Relaxed structures from a DFT study of Sb on Si's site next to interstitial F in Si (Fd-3m)

They can include metastable forms, forms that only their symmetry keeps from distorting, and reference structures, such as a clean host or a free molecule. Many lattices were held, and may come from another functional. Learned potentials proposed many of the starting structures, and made any amorphous part.

A supercell with the defect (1 F, 1 Sb and 215 Si atoms), relaxed in r2SCAN:
217
Lattice="16.3327 0 0 0 0 16.3327 0 -16.3327 0" pbc="T T T"
Si 6.126 -15.652 0.683
Si 0.71 -15.645 0.7
Si 11.524 -15.625 0.726
Si 3.425 -12.921 0.698
Si 8.838 -12.924 0.688
Si 14.299 -12.901 0.7
Si 0.69 -10.185 0.698
Si 6.125 -10.203 0.684
Si 11.567 -10.205 0.682
Si 3.407 -7.486 0.684
Si 8.845 -7.487 0.682
Si 14.291 -7.484 0.683
Si 0.686 -4.772 0.688
Si 6.124 -4.766 0.682
Si 11.568 -4.774 0.681
Si 14.318 -2.086 0.725
Si 3.405 -2.044 0.682
Si 8.836 -2.042 0.682
Si 15.649 -14.294 2.045
Si 2.043 -11.567 2.046
Si 7.482 -11.563 2.043
Si 4.765 -8.846 2.044
Si 10.206 -8.845 2.043
Si 2.047 -6.129 2.043
Si 7.487 -6.123 2.042
Si 12.929 -6.128 2.046
Si 4.765 -3.404 2.043
Si 10.211 -3.399 2.038
Si 7.483 -0.682 2.046
Si 4.774 -14.292 2.052
Si 10.175 -14.279 2.075
Si 12.927 -11.555 2.056
Si 15.651 -8.837 2.052
Si 15.665 -3.436 2.075
Si 2.056 -0.683 2.056
Si 12.929 -0.682 2.067
Si 3.41 -15.653 3.411
Si 8.828 -15.651 3.421
Si 14.288 -15.655 3.416
Si 0.679 -12.931 3.403
Si 6.127 -12.928 3.408
Si 11.562 -12.924 3.411
Si 3.404 -10.207 3.406
Si 8.846 -10.207 3.404
Si 14.29 -10.2 3.411
Si 0.682 -7.483 3.408
Si 6.126 -7.485 3.403
Si 11.568 -7.487 3.405
Si 3.404 -4.765 3.404
Si 8.85 -4.761 3.4
Si 14.292 -4.782 3.421
Si 0.686 -2.049 3.411
Si 6.124 -2.043 3.405
Si 11.568 -2.043 3.413
Si 2.043 -14.29 4.763
Si 7.477 -14.291 4.773
Si 12.928 -14.287 4.766
Si 4.764 -11.567 4.765
Si 10.207 -11.563 4.768
Si 15.653 -11.567 4.763
Si 2.043 -8.846 4.764
Si 7.486 -8.846 4.764
Si 12.928 -8.843 4.767
Si 4.765 -6.125 4.764
Si 10.207 -6.123 4.762
Si 15.653 -6.134 4.773
Si 2.047 -3.404 4.768
Si 7.487 -3.404 4.762
Si 12.929 -3.408 4.767
Si 4.768 -0.683 4.767
Si 10.203 -0.682 4.767
Si 15.657 -0.682 4.766
Si 0.684 -15.654 6.123
Si 6.123 -15.653 6.127
Si 11.566 -15.652 6.123
Si 3.403 -12.93 6.124
Si 8.842 -12.928 6.122
Si 14.289 -12.926 6.123
Si 0.681 -10.207 6.124
Si 6.125 -10.207 6.125
Si 11.566 -10.203 6.125
Si 3.404 -7.486 6.125
Si 8.846 -7.485 6.124
Si 14.29 -7.488 6.127
Si 0.682 -4.769 6.122
Si 6.126 -4.765 6.124
Si 11.568 -4.766 6.126
Si 3.407 -2.045 6.125
Si 8.844 -2.043 6.126
Si 14.291 -2.044 6.123
Si 4.769 -14.289 7.48
Si 10.198 -14.292 7.476
Si 15.653 -14.29 7.478
Si 2.044 -11.566 7.483
Si 7.485 -11.567 7.485
Si 12.929 -11.563 7.48
Si 4.765 -8.846 7.485
Si 10.206 -8.846 7.485
Si 15.654 -8.841 7.48
Si 2.043 -6.126 7.485
Si 7.486 -6.125 7.484
Si 12.928 -6.128 7.482
Si 4.765 -3.405 7.485
Si 10.206 -3.404 7.484
Si 15.651 -3.413 7.476
Si 2.048 -0.682 7.479
Si 7.482 -0.682 7.482
Si 12.928 -0.682 7.482
Si 3.418 -15.656 8.832
Si 8.838 -15.653 8.839
Si 14.293 -15.651 8.837
Si 0.68 -12.931 8.838
Si 6.126 -12.93 8.846
Si 11.552 -12.921 8.824
Si 3.403 -10.208 8.846
Si 8.844 -10.207 8.846
Si 14.288 -10.193 8.832
Si 0.681 -7.485 8.846
Si 6.125 -7.486 8.846
Si 11.566 -7.486 8.842
Si 3.404 -4.767 8.846
Si 8.846 -4.765 8.846
Si 14.29 -4.773 8.839
Si 0.69 -2.059 8.824
Si 6.125 -2.045 8.842
Si 11.567 -2.044 8.844
Si 2.07 -14.28 10.18
Si 7.486 -14.29 10.206
Si 12.904 -14.289 10.171
Si 4.767 -11.566 10.205
Si 10.204 -11.567 10.206
Si 15.663 -11.541 10.179
Si 2.044 -8.844 10.205
Si 7.485 -8.846 10.206
Si 12.929 -8.841 10.202
Si 4.764 -6.126 10.206
Si 10.207 -6.129 10.202
Si 15.653 -6.124 10.206
Si 2.043 -3.407 10.206
Si 7.482 -3.404 10.202
Si 12.927 -3.417 10.194
Si 4.77 -0.682 10.202
Si 10.193 -0.683 10.194
Si 15.654 -0.707 10.171
Si 0.772 -15.733 11.478
Si 11.549 -15.645 11.54
Si 14.21 -12.839 11.478
Si 14.299 -2.061 11.54
Si 6.126 -15.654 11.565
Si 3.412 -12.931 11.57
Si 8.847 -12.931 11.57
Si 0.68 -10.199 11.57
Si 6.126 -10.207 11.569
Si 11.552 -10.185 11.56
Si 3.403 -7.485 11.569
Si 8.842 -7.483 11.567
Si 14.289 -7.484 11.565
Si 0.679 -4.764 11.57
Si 6.127 -4.769 11.567
Si 11.562 -4.772 11.563
Si 3.425 -2.059 11.56
Si 8.838 -2.049 11.563
Si 12.877 -0.734 12.842
Si 4.772 -14.29 12.929
Si 10.204 -14.294 12.933
Si 7.486 -11.567 12.929
Si 2.07 -11.541 12.919
Si 12.904 -11.532 12.928
Si 4.769 -8.841 12.928
Si 10.198 -8.837 12.931
Si 15.653 -8.839 12.929
Si 2.043 -6.124 12.929
Si 7.477 -6.134 12.93
Si 12.928 -6.127 12.926
Si 4.774 -3.413 12.931
Si 10.175 -3.436 12.917
Si 15.649 -3.406 12.933
Si 2.078 -0.707 12.928
Si 7.484 -0.682 12.926
Sb 15.572 -14.371 13.01
Si 3.412 -15.651 14.29
Si 8.834 -15.655 14.294
Si 6.126 -12.926 14.293
Si 11.549 -12.901 14.284
Si 3.418 -10.193 14.295
Si 8.838 -10.2 14.292
Si 14.293 -10.199 14.29
Si 0.684 -7.484 14.293
Si 6.123 -7.488 14.292
Si 11.566 -7.484 14.291
Si 3.41 -4.773 14.292
Si 8.828 -4.782 14.29
Si 14.289 -4.777 14.294
Si 0.71 -2.061 14.284
Si 11.524 -2.087 14.264
Si 6.126 -2.044 14.291
Si 0.772 -12.839 14.372
Si 14.01 -15.934 14.573
F 12.995 -0.616 15.588
Si 2.078 -14.289 15.678
Si 7.484 -14.287 15.654
Si 12.877 -14.203 15.706
Si 4.77 -11.563 15.653
Si 10.193 -11.555 15.655
Si 15.654 -11.533 15.678
Si 2.048 -8.841 15.653
Si 7.482 -8.843 15.654
Si 12.928 -8.843 15.654
Si 4.768 -6.129 15.654
Si 10.203 -6.128 15.653
Si 15.657 -6.127 15.654
Si 2.056 -3.417 15.655
Si 7.483 -3.407 15.653
Si 12.929 -3.428 15.653
Si 4.767 -0.682 15.654
Si 10.183 -0.682 15.653
Si 15.74 -0.734 15.705
